Relaxed structures from a DFT study of an interstitial O2 molecule in amorphous In-Zn oxide (In:Zn = 1:3)

They can include metastable forms and reference structures, such as a clean host or a free molecule. Learned potentials proposed many of the starting structures, and made any amorphous part.

A periodic cell (In18O83Zn54, net moment 2 μB), relaxed in r2SCAN:
155
Lattice="12.3963 0 0 0 12.3963 0 0 0 12.3963" pbc="T T T"
Zn 5.438 2.15 0.233
O 2.634 4.515 0.177
In 10.134 6.803 0.177
O 1.744 7.227 0.152
O 11.132 8.721 0.204
O 10.393 2.118 0.322
O 1.582 1.486 0.378
Zn 7.282 4.467 0.447
Zn 5.171 11.243 0.406
O 9.116 5.029 0.634
Zn 7.191 8.83 0.792
Zn 3.276 8.194 0.872
Zn 0.634 5.712 0.989
O 1.21 10.251 1.095
Zn 12.261 2.041 1.217
O 4.647 6.729 1.216
O 4.657 0.649 1.271
Zn 8.666 2.146 1.25
O 5.647 3.818 1.371
Zn 12.204 11.54 1.378
O 8.76 8.088 1.528
O 6.549 10.458 1.564
Zn 2.789 0.965 1.839
O 12.088 3.877 1.815
In 3.802 4.807 1.842
O 11.418 6.587 2.029
In 8.447 11.124 2.023
Zn 10.598 8.953 2.065
O 7.954 0.67 2.295
O 10.49 10.918 2.324
In 10.224 4.611 2.388
O 1.923 5.521 2.631
Zn 5.955 0.528 2.697
O 12.179 0.656 2.663
O 8.572 3.375 2.844
O 3.332 8.588 2.761
Zn 1.999 10.029 2.903
O 6.798 6.113 3.022
In 5.228 7.614 3.141
O 2.344 2.448 3.217
Zn 0.974 3.934 3.302
O 2.359 11.953 3.286
In 6.472 4.091 3.431
In 8.353 7.381 3.589
Zn 10.853 12.143 3.844
O 6.301 2.083 3.854
O 4.411 4.539 3.906
O 10.113 8.555 3.898
O 6.755 8.721 3.933
Zn 8.282 1.77 3.995
In 2.244 7.043 4.009
O 0.832 8.633 3.978
O 9.857 5.729 4.1
In 11.595 7.052 4.183
In 1.094 1.077 4.29
O 5.585 11.816 4.281
Zn 3.57 3.018 4.705
O 8.562 11.051 4.707
Zn 3.707 11.672 4.694
O 9.951 1.167 4.783
O 0.014 2.995 4.798
O 4.096 7.127 4.885
Zn 6.688 10.383 4.856
O 0.74 5.955 5.17
O 11.8 11.01 5.338
Zn 5.832 1.049 5.464
O 3.932 1.215 5.484
Zn 8.574 5.13 5.479
O 6.682 4.461 5.63
In 10.069 9.831 5.567
O 2.936 10.166 5.59
Zn 10.765 2.597 5.823
Zn 5.106 5.609 5.755
O 8.274 7.01 5.772
In 0.937 9.539 5.942
Zn 8.82 0.116 6.063
Zn 0.854 4.151 6.136
O 11.514 8.055 6.214
O 1.165 0.674 6.313
O 7.47 1.435 6.298
O 2.667 3.519 6.448
O 9.371 3.796 6.542
In 3.958 8.678 6.622
O 5.901 9.838 6.665
Zn 9.862 7.285 6.919
Zn 7.467 3.236 7.02
O 5.203 7.079 7.101
O 1.986 7.948 7.131
In 7.061 8.108 7.051
Zn 0.395 6.69 7.164
O 8.976 9.086 7.203
Zn 12.181 12.006 7.15
In 2.895 1.387 7.256
O 10.001 11.775 7.4
O 11.115 2.304 7.793
O 0.062 4.818 7.818
O 0.956 10.448 7.917
Zn 10.531 4.262 8.118
O 6.787 0.283 8.313
Zn 2.812 4.21 8.318
O 4.082 12.33 8.331
O 9.874 6.164 8.416
Zn 5.526 10.791 8.386
O 4.651 4.648 8.46
Zn 9.118 10.476 8.558
Zn 10.325 0.808 8.731
Zn 0.31 2.292 8.829
O 6.33 1.254 8.906
O 7.272 3.706 8.913
Zn 5.091 6.455 8.921
Zn 1.526 8.582 8.946
O 3.991 9.574 8.859
Zn 2.609 11.089 8.866
O 2.238 2.32 8.987
O 7.034 7.157 8.953
O 0.048 7.321 9.121
O 12.155 0.183 9.182
O 7.356 10.3 9.391
Zn 10.64 7.754 9.557
In 8.272 5.611 9.721
O 10.509 9.749 9.745
Zn 12.233 10.681 9.656
Zn 0.206 5.533 9.869
Zn 5.47 3.841 9.955
O 2.003 4.864 9.965
O 9 0.643 10.135
O 9.746 3.983 10.094
Zn 4.218 0.616 10.25
Zn 7.628 8.537 10.219
In 8.265 2.555 10.325
O 4.181 7.041 10.533
O 1.222 9.6 10.577
O 2.429 12.168 10.586
Zn 4.521 8.999 10.651
O 0.15 2.612 10.783
O 9.136 7.351 10.795
Zn 7.495 11.625 10.879
O 4.414 2.489 10.958
Zn 0.653 0.62 11.058
O 6.612 5.159 11.12
O 5.668 12.022 11.097
In 2.253 3.007 11.198
Zn 2.697 6.072 11.29
Zn 11.053 3.702 11.572
O 6.293 8.437 11.602
Zn 10.332 10.162 11.633
O 11.764 5.547 11.687
Zn 10.069 0.444 11.817
Zn 5.59 6.61 11.894
Zn 2.264 10.794 11.901
O 11.689 11.776 11.882
O 7.384 2.457 12.177
Zn 0.605 8.707 12.225
O 8.844 11.24 12.248
O 3.887 9.808 12.307

A periodic cell (In18O83Zn54, net moment 2 μB), relaxed in HSE06:
155
Lattice="12.3963 0 0 0 12.3963 0 0 0 12.3963" pbc="T T T"
Zn 5.44 2.155 0.232
O 2.668 4.503 0.188
In 10.129 6.799 0.172
O 1.76 7.231 0.157
O 11.124 8.71 0.206
O 10.394 2.12 0.318
O 1.581 1.492 0.395
Zn 5.174 11.277 0.354
Zn 7.286 4.475 0.46
O 9.121 5.039 0.661
Zn 7.16 8.839 0.844
Zn 3.293 8.196 0.883
Zn 0.627 5.742 1.013
O 1.208 10.234 1.107
Zn 12.256 2.035 1.247
O 4.667 6.728 1.226
O 4.663 0.654 1.272
Zn 8.681 2.17 1.283
O 5.648 3.831 1.373
Zn 12.205 11.526 1.387
O 8.749 8.063 1.517
O 6.582 10.533 1.502
O 12.065 3.874 1.841
In 3.812 4.818 1.847
Zn 2.797 0.965 1.855
In 8.475 11.185 1.877
O 11.413 6.595 2.041
Zn 10.565 8.937 2.065
O 7.984 0.68 2.315
O 10.465 10.906 2.308
In 10.218 4.629 2.405
O 1.934 5.52 2.63
Zn 5.972 0.491 2.693
O 12.171 0.632 2.681
O 3.33 8.563 2.773
O 8.58 3.386 2.876
Zn 2.008 10.017 2.911
O 6.786 6.097 3.075
O 2.331 2.435 3.236
In 5.212 7.578 3.162
Zn 0.972 3.934 3.307
O 2.355 11.947 3.301
In 6.454 4.074 3.432
In 8.339 7.388 3.577
O 6.28 2.075 3.821
O 6.748 8.75 3.791
O 4.402 4.525 3.901
O 10.102 8.544 3.903
Zn 10.827 12.115 3.852
Zn 8.274 1.777 4.034
In 2.234 7.032 4.012
O 0.836 8.617 3.994
O 9.847 5.753 4.096
In 11.59 7.054 4.184
In 1.085 1.073 4.289
O 5.584 11.798 4.283
Zn 3.565 3.001 4.714
Zn 3.705 11.668 4.709
O 9.962 1.152 4.796
O 0.027 2.988 4.812
Zn 6.703 10.359 4.822
O 8.567 11.024 4.798
O 4.081 7.107 4.889
O 0.733 5.943 5.145
O 11.786 10.967 5.349
Zn 5.845 1.043 5.434
Zn 8.546 5.134 5.446
O 3.942 1.204 5.508
O 6.679 4.442 5.628
In 10.065 9.796 5.577
O 2.936 10.142 5.592
Zn 10.768 2.592 5.822
Zn 5.115 5.601 5.759
O 8.225 7.023 5.754
In 0.941 9.531 5.94
Zn 8.832 0.105 6.086
Zn 0.864 4.149 6.144
O 7.494 1.447 6.247
O 11.497 8.022 6.206
O 1.164 0.65 6.299
O 2.669 3.5 6.462
O 9.389 3.828 6.523
In 3.947 8.655 6.617
O 5.893 9.8 6.642
Zn 9.831 7.255 6.884
Zn 7.511 3.237 7.016
O 5.2 7.075 7.101
O 1.975 7.945 7.116
In 7.057 8.104 7.078
Zn 12.176 11.989 7.146
Zn 0.383 6.688 7.157
O 8.98 9.057 7.215
In 2.88 1.362 7.251
O 10.017 11.78 7.429
O 11.125 2.324 7.798
O 0.069 4.827 7.818
O 0.951 10.433 7.916
Zn 10.538 4.278 8.105
Zn 2.839 4.171 8.342
O 4.061 12.296 8.322
O 9.855 6.172 8.407
Zn 5.504 10.757 8.358
O 6.761 0.469 8.455
O 4.668 4.633 8.486
Zn 9.129 10.458 8.548
O 6.064 1.429 8.589
Zn 10.338 0.825 8.723
Zn 0.318 2.283 8.844
O 7.314 3.678 8.936
Zn 5.088 6.444 8.92
Zn 1.504 8.576 8.935
O 3.98 9.543 8.863
Zn 2.608 11.066 8.879
O 2.251 2.29 8.987
O 7.03 7.161 8.963
O 0.042 7.312 9.123
O 12.163 0.191 9.189
O 7.344 10.314 9.361
Zn 10.632 7.755 9.541
In 8.279 5.626 9.72
O 10.517 9.747 9.74
Zn 12.236 10.687 9.651
Zn 0.226 5.537 9.873
Zn 5.5 3.836 9.975
O 2.011 4.847 9.981
O 9.003 0.708 10.123
O 9.775 4.031 10.116
Zn 7.616 8.547 10.229
Zn 4.175 0.62 10.253
In 8.322 2.614 10.387
O 4.19 7.023 10.544
O 1.211 9.59 10.578
O 2.419 12.147 10.6
Zn 4.515 8.975 10.657
O 0.171 2.618 10.795
O 9.138 7.351 10.794
Zn 7.502 11.68 10.805
O 4.403 2.495 10.965
Zn 0.668 0.624 11.071
O 6.639 5.165 11.124
O 5.69 12.109 11.076
In 2.257 3.014 11.219
Zn 2.709 6.055 11.309
Zn 11.084 3.716 11.592
O 6.304 8.442 11.623
Zn 10.363 10.159 11.624
O 11.777 5.564 11.706
Zn 10.104 0.463 11.775
Zn 5.606 6.616 11.892
Zn 2.254 10.761 11.903
O 11.702 11.778 11.888
O 7.401 2.474 12.2
Zn 0.6 8.693 12.231
O 8.866 11.266 12.166
O 3.898 9.815 12.302

A periodic cell (In18O81Zn54), relaxed in r2SCAN:
153
Lattice="12.3963 0 0 0 12.3963 0 0 0 12.3963" pbc="T T T"
Zn 5.503 2.021 0.165
O 2.63 4.52 0.175
In 10.129 6.8 0.16
O 1.759 7.237 0.174
O 11.126 8.72 0.223
O 10.419 2.099 0.276
O 1.582 1.464 0.379
Zn 7.263 4.45 0.436
Zn 5.184 11.283 0.426
O 9.111 5.023 0.616
Zn 7.178 8.789 0.803
Zn 3.316 8.203 0.869
Zn 0.648 5.698 0.994
O 1.22 10.259 1.095
Zn 12.257 2.025 1.215
Zn 8.691 2.177 1.181
O 4.671 6.704 1.208
O 4.667 0.651 1.358
O 5.682 3.725 1.399
Zn 12.196 11.534 1.387
O 8.75 8.042 1.528
O 6.557 10.44 1.538
O 12.084 3.864 1.81
In 3.838 4.757 1.822
Zn 2.785 0.952 1.851
In 8.44 11.165 1.879
O 11.414 6.572 2.035
Zn 10.548 8.952 2.076
O 7.932 0.695 2.212
O 10.451 10.922 2.307
In 10.227 4.633 2.381
O 1.945 5.481 2.629
O 12.13 0.644 2.681
Zn 5.96 0.59 2.788
O 8.599 3.359 2.803
O 3.348 8.558 2.767
Zn 2.009 10.003 2.903
O 6.809 6.05 3.059
O 2.317 2.415 3.229
In 5.227 7.532 3.167
Zn 0.968 3.91 3.297
O 2.34 11.932 3.294
In 6.489 4.02 3.47
In 8.353 7.347 3.603
Zn 8.409 1.721 3.886
O 4.432 4.466 3.878
O 10.094 8.561 3.919
O 6.748 8.684 3.905
Zn 10.805 12.108 3.867
In 2.239 7.011 3.999
O 0.84 8.613 3.976
O 6.486 2.018 4.065
O 9.855 5.706 4.13
In 11.583 7.058 4.188
In 1.067 1.045 4.297
O 5.592 11.809 4.309
Zn 3.555 2.993 4.702
Zn 3.708 11.675 4.684
O 12.39 2.976 4.8
Zn 6.709 10.356 4.798
O 8.556 11.073 4.78
O 9.91 1.12 4.868
O 4.083 7.051 4.9
O 0.725 5.947 5.167
O 11.822 11.002 5.321
O 3.96 1.211 5.477
Zn 8.55 5.099 5.529
Zn 5.872 0.943 5.624
In 10.066 9.853 5.606
O 2.944 10.159 5.582
O 6.66 4.413 5.681
Zn 10.759 2.59 5.829
Zn 5.093 5.559 5.835
O 8.265 6.985 5.785
In 0.946 9.532 5.936
Zn 8.69 0.133 6.147
Zn 0.837 4.143 6.129
O 11.512 8.064 6.22
O 1.189 0.671 6.325
O 2.659 3.525 6.437
O 9.3 3.705 6.551
In 3.96 8.677 6.62
O 5.908 9.829 6.618
O 7.263 1.157 6.881
Zn 9.862 7.278 6.914
Zn 7.397 3.102 7.019
In 7.059 8.107 7.046
O 5.203 7.091 7.109
O 1.986 7.947 7.138
Zn 12.202 11.995 7.144
In 2.929 1.402 7.247
Zn 0.393 6.688 7.157
O 8.973 9.067 7.235
O 10.034 11.742 7.365
O 11.133 2.309 7.787
O 0.042 4.82 7.81
O 0.997 10.46 7.918
Zn 10.502 4.244 8.107
Zn 2.794 4.224 8.309
Zn 5.575 10.867 8.276
O 4.21 12.384 8.326
O 4.631 4.68 8.426
O 9.844 6.14 8.401
Zn 9.114 10.498 8.555
Zn 10.334 0.795 8.672
Zn 0.326 2.276 8.823
O 4.033 9.615 8.835
Zn 2.674 11.105 8.845
O 7.195 3.639 8.912
Zn 5.081 6.474 8.931
Zn 1.51 8.589 8.945
O 2.255 2.32 8.975
O 7.026 7.177 8.96
O 0.031 7.323 9.11
O 12.161 0.186 9.185
O 7.309 10.394 9.344
Zn 10.623 7.756 9.537
Zn 12.25 10.683 9.648
In 8.25 5.612 9.728
O 10.515 9.757 9.725
Zn 5.445 3.829 9.919
Zn 0.196 5.533 9.854
O 1.998 4.875 9.961
O 9.002 0.628 10.069
O 9.721 3.977 10.073
Zn 4.251 0.65 10.224
Zn 7.615 8.587 10.188
In 8.251 2.525 10.259
O 4.165 7.065 10.535
Zn 4.521 9.018 10.624
O 1.218 9.59 10.588
O 2.467 12.164 10.557
O 0.165 2.613 10.774
O 9.126 7.376 10.779
Zn 7.483 11.718 10.804
O 4.401 2.515 10.954
Zn 0.677 0.613 11.053
O 6.597 5.168 11.11
In 2.257 3.014 11.196
O 5.754 12.323 11.249
Zn 2.686 6.083 11.292
Zn 11.047 3.7 11.545
O 6.298 8.463 11.581
Zn 10.355 10.15 11.616
Zn 10.101 0.443 11.741
O 11.764 5.544 11.68
Zn 5.597 6.63 11.874
Zn 2.266 10.794 11.887
O 11.708 11.766 11.878
O 7.412 2.473 12.127
O 8.852 11.25 12.159
Zn 0.606 8.707 12.251
O 3.916 9.842 12.292

A periodic cell (In18O83Zn54, charge -1, net moment 1 μB), relaxed in r2SCAN:
155
Lattice="12.3963 0 0 0 12.3963 0 0 0 12.3963" pbc="T T T"
O 2.538 4.516 0.147
Zn 5.452 2.143 0.159
In 10.122 6.797 0.225
O 1.76 7.232 0.214
O 11.158 8.71 0.245
O 10.414 2.108 0.316
Zn 5.136 11.313 0.319
O 1.571 1.504 0.353
Zn 7.281 4.418 0.364
O 9.099 5.004 0.649
Zn 3.331 8.175 0.947
Zn 0.615 5.676 0.996
O 1.254 10.237 1.115
O 4.64 0.686 1.226
Zn 12.253 2.047 1.206
Zn 8.668 2.183 1.216
O 5.655 3.797 1.303
O 4.637 6.651 1.27
Zn 6.94 8.882 1.268
Zn 12.249 11.535 1.375
O 8.745 8.114 1.541
O 6.546 10.767 1.552
Zn 2.788 0.957 1.814
O 12.04 3.865 1.84
In 3.753 4.72 1.767
In 8.533 11.213 1.77
O 11.387 6.55 2.057
Zn 10.55 8.956 2.086
O 8.044 0.696 2.291
O 10.507 10.918 2.3
In 10.182 4.608 2.438
Zn 6.007 0.389 2.621
O 1.884 5.486 2.644
O 12.162 0.643 2.651
O 8.564 3.346 2.876
O 3.357 8.466 2.866
Zn 2.031 9.947 2.928
O 6.863 6.022 3.113
O 2.303 2.414 3.188
Zn 0.94 3.902 3.3
In 5.177 7.294 3.298
O 2.347 11.908 3.264
In 6.421 4.019 3.419
O 6.675 8.74 3.453
In 8.359 7.397 3.593
O 6.251 2.008 3.77
O 4.37 4.504 3.753
Zn 10.827 12.119 3.837
O 10.12 8.562 3.934
Zn 8.257 1.73 4.024
O 0.857 8.566 4.01
In 2.252 6.94 4.086
O 9.818 5.751 4.159
In 11.592 7.043 4.194
In 1.079 1.037 4.266
O 5.569 11.762 4.258
Zn 3.568 3.021 4.636
Zn 6.679 10.274 4.695
Zn 3.698 11.658 4.668
O 9.931 1.089 4.822
O 12.375 2.969 4.787
O 8.521 10.953 4.844
O 4.077 6.951 5.075
O 0.707 5.917 5.215
O 11.835 10.972 5.324
Zn 5.812 1.006 5.408
O 3.908 1.222 5.427
Zn 8.434 5.186 5.502
In 10.096 9.82 5.632
O 2.944 10.147 5.591
O 6.587 4.413 5.663
Zn 10.701 2.589 5.776
O 8.135 7.101 5.787
In 0.952 9.502 5.954
Zn 8.768 0.047 6.131
Zn 0.809 4.105 6.128
O 7.471 1.425 6.189
O 11.515 8.004 6.232
O 1.145 0.684 6.29
Zn 5.109 5.518 6.271
O 2.667 3.55 6.389
O 9.329 3.823 6.491
O 5.932 9.855 6.56
In 3.976 8.694 6.654
Zn 9.822 7.214 6.858
Zn 7.452 3.171 6.988
Zn 12.205 11.981 7.138
In 2.866 1.441 7.2
Zn 0.39 6.653 7.188
O 5.281 7.228 7.248
O 2.003 7.934 7.168
In 7.125 8.259 7.291
O 9.092 9.031 7.302
O 10.057 11.718 7.4
O 11.093 2.303 7.739
O 0.073 4.752 7.854
O 0.986 10.435 7.926
Zn 10.486 4.231 8.097
Zn 5.486 11.001 8.147
O 3.994 0.006 8.247
Zn 2.755 4.281 8.257
O 4.612 4.812 8.268
O 9.859 6.129 8.39
O 6.898 0.049 8.451
Zn 9.21 10.456 8.634
Zn 10.363 0.801 8.685
Zn 0.285 2.354 8.79
O 7.197 3.799 8.823
O 6.482 1.226 8.903
O 2.22 2.401 8.934
O 4.123 9.675 8.875
Zn 2.644 11.09 8.884
Zn 5.114 6.561 9.045
Zn 1.492 8.57 8.963
O 7.053 7.181 9.114
O 0.058 7.268 9.124
O 12.207 0.207 9.166
Zn 10.643 7.722 9.525
O 7.498 10.11 9.455
In 8.274 5.571 9.736
Zn 12.296 10.714 9.679
Zn 5.425 3.894 9.792
O 10.631 9.706 9.76
O 2.059 4.937 9.942
Zn 0.208 5.489 9.904
O 9.087 0.625 10.095
Zn 4.307 0.67 10.13
In 8.085 2.425 10.138
O 9.643 3.875 10.054
Zn 7.674 8.488 10.497
O 4.205 7.114 10.629
O 1.266 9.587 10.596
O 2.489 12.183 10.593
O 0.142 2.655 10.741
Zn 4.626 9.074 10.682
Zn 7.513 11.617 10.716
O 9.205 7.279 10.813
O 4.422 2.559 10.86
Zn 0.7 0.644 11.034
In 2.252 3.026 11.133
O 6.55 5.164 11.085
O 5.704 12.074 11.053
Zn 2.688 6.129 11.309
Zn 10.96 3.68 11.534
Zn 10.403 10.14 11.625
Zn 10.142 0.478 11.734
O 11.743 5.506 11.694
O 6.336 8.455 11.879
Zn 2.298 10.799 11.905
O 11.749 11.776 11.87
Zn 5.635 6.624 11.98
O 7.402 2.428 12.1
O 8.908 11.259 12.103
Zn 0.632 8.709 12.261
O 3.906 9.802 12.35

A periodic cell (In18O83Zn54, charge -1, net moment 1 μB), relaxed in HSE06:
155
Lattice="12.3963 0 0 0 12.3963 0 0 0 12.3963" pbc="T T T"
O 2.588 4.506 0.147
Zn 5.448 2.16 0.16
In 10.122 6.79 0.223
O 1.764 7.231 0.211
O 11.146 8.7 0.242
O 10.414 2.107 0.317
Zn 5.151 11.316 0.328
O 1.571 1.515 0.363
Zn 7.284 4.425 0.35
O 9.104 5.01 0.662
Zn 0.606 5.699 1.013
Zn 3.333 8.173 0.953
O 1.246 10.229 1.121
O 4.647 0.693 1.231
Zn 12.247 2.048 1.224
Zn 8.671 2.203 1.221
O 5.662 3.814 1.305
O 4.654 6.661 1.281
Zn 6.96 8.878 1.259
Zn 12.24 11.524 1.376
O 8.743 8.082 1.547
O 6.578 10.76 1.544
In 8.538 11.254 1.743
Zn 2.791 0.963 1.823
In 3.768 4.743 1.771
O 12.024 3.867 1.861
O 11.384 6.558 2.063
Zn 10.523 8.948 2.083
O 8.039 0.713 2.289
O 10.485 10.911 2.295
In 10.178 4.622 2.44
Zn 6.005 0.405 2.63
O 1.895 5.49 2.639
O 12.165 0.628 2.663
O 8.564 3.363 2.88
O 3.353 8.459 2.871
Zn 2.032 9.947 2.932
O 6.848 6.025 3.15
O 2.295 2.407 3.202
Zn 0.942 3.906 3.3
In 5.175 7.306 3.308
O 2.346 11.91 3.275
In 6.409 4.024 3.415
O 6.673 8.735 3.453
In 8.351 7.394 3.595
O 4.365 4.487 3.744
O 6.25 2.024 3.768
Zn 10.827 12.103 3.842
O 10.111 8.55 3.936
Zn 8.26 1.748 4.027
O 0.859 8.559 4.022
O 9.814 5.762 4.147
In 2.247 6.941 4.08
In 11.589 7.046 4.194
In 1.077 1.043 4.264
O 5.568 11.764 4.257
Zn 3.564 3.012 4.643
Zn 6.683 10.278 4.69
Zn 3.694 11.664 4.683
O 9.938 1.088 4.813
O 12.386 2.965 4.796
O 8.529 10.942 4.856
O 4.067 6.949 5.062
O 0.705 5.916 5.189
O 11.823 10.939 5.331
Zn 5.821 1.011 5.398
O 3.915 1.22 5.45
Zn 8.423 5.181 5.475
In 10.089 9.801 5.624
O 2.943 10.136 5.595
O 6.584 4.412 5.66
Zn 10.708 2.582 5.779
O 8.127 7.098 5.783
In 0.954 9.496 5.953
Zn 8.782 0.046 6.121
Zn 0.815 4.114 6.128
O 7.486 1.43 6.172
O 11.504 7.986 6.224
O 1.149 0.665 6.274
Zn 5.112 5.52 6.273
O 2.665 3.54 6.398
O 9.338 3.837 6.479
O 5.926 9.843 6.561
In 3.966 8.688 6.652
Zn 9.807 7.208 6.852
Zn 7.47 3.177 6.978
Zn 12.204 11.969 7.132
In 2.85 1.436 7.197
Zn 0.379 6.658 7.182
O 5.272 7.236 7.24
O 1.994 7.938 7.155
In 7.118 8.254 7.275
O 9.081 9.028 7.284
O 10.063 11.724 7.404
O 11.098 2.311 7.744
O 0.073 4.766 7.846
O 0.982 10.427 7.922
Zn 10.488 4.24 8.086
Zn 5.458 11.002 8.131
O 3.977 0.01 8.247
Zn 2.767 4.261 8.272
O 4.615 4.815 8.278
O 6.881 0.053 8.438
O 9.852 6.134 8.391
Zn 9.219 10.443 8.622
Zn 10.369 0.8 8.681
Zn 0.285 2.338 8.807
O 7.209 3.782 8.832
O 6.49 1.205 8.894
O 2.223 2.389 8.932
O 4.109 9.672 8.874
Zn 2.638 11.092 8.891
Zn 5.122 6.564 9.038
Zn 1.473 8.572 8.953
O 7.061 7.175 9.088
O 0.053 7.267 9.128
O 12.212 0.209 9.167
Zn 10.637 7.719 9.53
O 7.52 10.109 9.465
In 8.276 5.572 9.727
Zn 12.294 10.717 9.678
Zn 5.434 3.889 9.793
O 10.633 9.704 9.761
Zn 0.217 5.495 9.905
O 2.059 4.926 9.955
Zn 4.292 0.663 10.141
O 9.086 0.652 10.088
In 8.101 2.44 10.148
O 9.642 3.889 10.06
Zn 7.674 8.476 10.482
O 4.207 7.115 10.624
O 1.258 9.584 10.596
O 2.481 12.174 10.604
Zn 4.62 9.075 10.686
Zn 7.509 11.61 10.715
O 0.156 2.657 10.752
O 9.203 7.261 10.818
O 4.414 2.558 10.861
Zn 0.709 0.647 11.047
In 2.252 3.033 11.143
O 6.559 5.177 11.077
O 5.701 12.069 11.053
Zn 2.703 6.117 11.319
Zn 10.963 3.685 11.537
Zn 10.409 10.141 11.625
Zn 10.151 0.485 11.718
O 11.745 5.51 11.702
O 6.343 8.458 11.871
Zn 2.295 10.776 11.902
O 11.751 11.779 11.871
Zn 5.634 6.638 11.972
O 7.405 2.442 12.094
O 8.919 11.273 12.095
Zn 0.625 8.704 12.264
O 3.911 9.805 12.357

A periodic cell (In18O83Zn54, charge -2), relaxed in r2SCAN:
155
Lattice="12.3963 0 0 0 12.3963 0 0 0 12.3963" pbc="T T T"
O 2.595 4.475 0.147
Zn 5.468 2.19 0.195
In 10.128 6.783 0.211
O 1.688 7.176 0.196
O 10.482 2.129 0.295
Zn 7.329 4.355 0.335
O 11.115 8.717 0.268
O 3.807 9.675 0.289
O 1.61 1.495 0.358
O 9.134 4.961 0.577
Zn 4.959 11.177 0.664
Zn 0.626 5.626 1.032
Zn 8.71 2.187 1.069
Zn 3.17 7.985 1.147
Zn 12.306 2.074 1.216
O 1.207 10.209 1.17
O 4.692 0.686 1.254
O 5.716 3.776 1.34
O 4.623 6.589 1.323
Zn 6.968 8.819 1.423
Zn 12.243 11.535 1.395
O 8.749 8.022 1.605
O 6.569 10.718 1.622
In 8.538 11.217 1.605
Zn 2.794 0.979 1.838
In 3.749 4.653 1.821
O 12.091 3.869 1.901
O 11.35 6.486 2.021
O 8.042 0.699 2.133
Zn 10.504 8.944 2.106
O 10.46 10.912 2.249
In 10.189 4.597 2.394
Zn 6.084 0.402 2.643
O 12.105 0.648 2.648
O 1.981 5.542 2.648
O 8.571 3.333 2.748
Zn 2.021 9.886 2.945
O 3.337 8.383 3.028
O 6.855 5.98 3.134
O 2.257 2.438 3.203
O 2.339 11.912 3.213
In 5.167 7.24 3.341
Zn 0.912 4.031 3.441
In 6.463 3.975 3.464
O 6.652 8.711 3.546
In 8.328 7.343 3.692
Zn 8.428 1.697 3.805
O 4.416 4.332 3.753
Zn 10.776 12.089 3.815
O 6.496 1.948 3.921
O 0.757 8.467 3.88
O 10.087 8.516 3.94
In 1.052 1.018 4.247
O 9.757 5.669 4.17
In 11.547 6.951 4.15
O 5.532 11.739 4.198
In 2.223 6.872 4.31
Zn 3.657 11.655 4.646
Zn 3.485 3.006 4.7
Zn 6.678 10.293 4.745
O 12.347 2.837 4.831
O 8.531 10.973 4.785
O 9.853 1.065 4.853
O 0.576 5.573 4.934
O 4.182 6.778 5.108
O 11.787 10.944 5.166
Zn 5.789 0.932 5.397
O 3.892 1.196 5.424
O 2.878 10.11 5.468
Zn 8.436 5.164 5.618
In 10.076 9.805 5.585
O 6.601 4.356 5.713
Zn 10.686 2.56 5.784
In 0.855 9.399 5.801
O 8.053 7.085 5.876
Zn 8.692 0.02 6.112
Zn 0.723 4 6.207
O 11.461 7.797 6.159
O 1.197 0.535 6.253
O 2.599 3.47 6.435
Zn 5.266 5.634 6.357
O 9.243 3.672 6.531
O 1.92 7.615 6.459
In 3.828 8.672 6.611
O 7.16 1.024 6.73
O 6.151 10.287 6.736
Zn 9.747 7.179 6.867
Zn 7.368 3.006 6.965
Zn 12.248 11.826 7.061
In 2.849 1.333 7.226
Zn 0.348 6.64 7.187
O 5.361 7.482 7.248
O 9.186 9.042 7.289
O 10.1 11.742 7.326
In 7.139 8.582 7.511
O 11.231 2.338 7.705
O 0.582 10.097 7.743
O 0.053 4.795 7.866
Zn 6.112 11.938 7.873
Zn 10.464 4.172 8.133
O 4.184 0.071 8.242
Zn 2.822 4.266 8.24
O 4.629 4.98 8.268
O 9.882 6.086 8.401
Zn 10.54 0.799 8.596
O 3.333 9.175 8.604
Zn 9.436 10.46 8.634
Zn 0.381 2.297 8.811
O 7.123 3.698 8.785
O 2.312 2.381 8.951
Zn 5.098 6.755 9.04
Zn 1.549 8.628 8.974
O 12.382 0.168 9.106
O 0.184 7.289 9.109
O 7.064 7.205 9.165
Zn 3.275 10.976 9.203
O 7.731 10.042 9.428
O 6.61 0.678 9.469
Zn 10.725 7.687 9.521
Zn 0.015 10.679 9.597
In 8.268 5.534 9.724
Zn 5.426 3.97 9.78
O 10.746 9.656 9.793
O 2.114 4.908 9.935
Zn 0.263 5.481 9.888
O 9.306 0.652 9.989
In 7.987 2.246 10.013
O 9.571 3.792 10.007
Zn 4.64 0.766 10.103
O 5.065 10.542 10.175
Zn 7.499 11.639 10.539
Zn 7.729 8.482 10.584
O 0.181 2.606 10.735
O 4.264 7.075 10.735
O 1.244 9.633 10.693
O 2.659 12.164 10.681
O 9.258 7.24 10.786
O 4.478 2.585 10.885
Zn 0.817 0.558 11.023
In 2.288 2.988 11.135
O 6.573 5.123 11.081
Zn 4.718 8.913 11.121
O 5.513 11.533 11.195
Zn 2.705 6.096 11.326
Zn 10.945 3.661 11.443
O 11.757 5.466 11.645
Zn 10.463 10.188 11.609
Zn 10.232 0.527 11.65
O 11.788 11.801 11.887
O 7.392 2.372 12.03
O 6.455 8.321 12.033
Zn 2.32 10.748 11.965
O 8.899 11.302 11.966
Zn 5.681 6.508 12.087
Zn 0.595 8.708 12.288
